Relaxed surfaces of MoB (Cmcm)

Miller indices refer to the conventional cell with roughly a = 3.1 Å, b = 8.5 Å, c = 3.1 Å. A slab's termination, or an adsorbate's site, needn't be the most stable one. Unless it was free, the lattice is the bulk crystal's, which may come from another functional.

A (010) slab (4 B and 4 Mo atoms), relaxed in r2SCAN:
8
Lattice="3.0827 0 0 0 3.1469 0 0 0 22.0572" pbc="T T F"
B 0.771 0 7.559
Mo 2.312 1.573 7.968
Mo 0.771 0 9.826
B 2.312 1.573 10.497
B 0.771 1.573 11.561
Mo 2.312 0 12.231
Mo 0.771 1.573 14.089
B 2.312 0 14.498

A (010) slab with CO added as an adsorbate (16 B, 1 C, 16 Mo and 1 O atoms), relaxed in r2SCAN with the first 16 atoms held:
34
Lattice="0 6.2937 0 -6.1654 -3.1469 0 0 0 22.0572" pbc="T T F"
B -5.395 0 6.309
B -2.312 0 6.309
B -5.395 3.147 6.309
B -2.312 3.147 6.309
Mo -3.853 -1.573 6.718
Mo -3.853 1.573 6.718
Mo -0.771 1.573 6.718
Mo -0.771 4.72 6.718
Mo -5.395 0 8.576
Mo -2.312 0 8.576
Mo -5.395 3.147 8.576
Mo -2.312 3.147 8.576
B -3.853 -1.573 9.247
B -3.853 1.573 9.247
B -0.771 1.573 9.247
B -0.771 4.72 9.247
B -5.395 -1.573 10.283
B -5.395 1.573 10.297
B -2.321 1.573 10.324
B -2.303 4.72 10.324
Mo -3.872 -0.003 10.983
Mo -0.751 0.003 10.983
Mo -3.872 3.15 10.983
Mo -0.751 3.144 10.983
Mo -5.395 1.573 12.807
Mo -2.324 1.574 12.83
Mo -2.299 4.72 12.83
Mo -5.395 -1.573 13.01
B -3.837 0.017 13.252
B -0.786 -0.017 13.252
B -3.837 3.13 13.252
B -0.786 3.163 13.252
C -5.393 -1.574 15.024
O -5.393 -1.574 16.165

A (010) slab (16 B and 16 Mo atoms), relaxed in HSE06+D4 with the first 16 atoms held:
32
Lattice="0 6.2937 0 -6.1654 -3.1469 0 0 0 22.0572" pbc="T T F"
B -5.395 0 6.309
B -2.312 0 6.309
B -5.395 3.147 6.309
B -2.312 3.147 6.309
Mo -3.853 -1.573 6.718
Mo -3.853 1.573 6.718
Mo -0.771 1.573 6.718
Mo -0.771 4.72 6.718
Mo -5.395 0 8.576
Mo -2.312 0 8.576
Mo -5.395 3.147 8.576
Mo -2.312 3.147 8.576
B -3.853 -1.573 9.247
B -3.853 1.573 9.247
B -0.771 1.573 9.247
B -0.771 4.72 9.247
B -5.395 -1.573 10.284
B -5.395 1.573 10.284
B -2.312 1.573 10.284
B -2.312 4.72 10.284
Mo -3.853 0 10.934
Mo -0.771 0 10.934
Mo -3.853 3.147 10.934
Mo -0.771 3.147 10.934
Mo -5.395 -1.573 12.759
Mo -5.395 1.573 12.759
Mo -2.312 1.573 12.759
Mo -2.312 4.72 12.759
B -3.853 0 13.154
B -0.771 0 13.154
B -3.853 3.147 13.154
B -0.771 3.147 13.154

A (010) slab with CO added as an adsorbate (16 B, 1 C, 16 Mo and 1 O atoms), relaxed in HSE06+D4 with the first 16 atoms held:
34
Lattice="0 6.2937 0 -6.1654 -3.1469 0 0 0 22.0572" pbc="T T F"
B -5.395 0 6.309
B -2.312 0 6.309
B -5.395 3.147 6.309
B -2.312 3.147 6.309
Mo -3.853 -1.573 6.718
Mo -3.853 1.573 6.718
Mo -0.771 1.573 6.718
Mo -0.771 4.72 6.718
Mo -5.395 0 8.576
Mo -2.312 0 8.576
Mo -5.395 3.147 8.576
Mo -2.312 3.147 8.576
B -3.853 -1.573 9.247
B -3.853 1.573 9.247
B -0.771 1.573 9.247
B -0.771 4.72 9.247
B -5.395 -1.573 10.262
B -5.395 1.573 10.274
B -2.321 1.573 10.303
B -2.303 4.72 10.303
Mo -3.874 -0.003 10.934
Mo -0.749 0.002 10.934
Mo -3.874 3.149 10.934
Mo -0.749 3.144 10.934
Mo -5.394 1.573 12.74
Mo -2.324 1.574 12.759
Mo -2.299 4.72 12.759
Mo -5.394 -1.573 12.907
B -3.839 0.014 13.16
B -0.784 -0.014 13.16
B -3.839 3.133 13.16
B -0.784 3.16 13.16
C -5.394 -1.574 14.916
O -5.393 -1.574 16.051
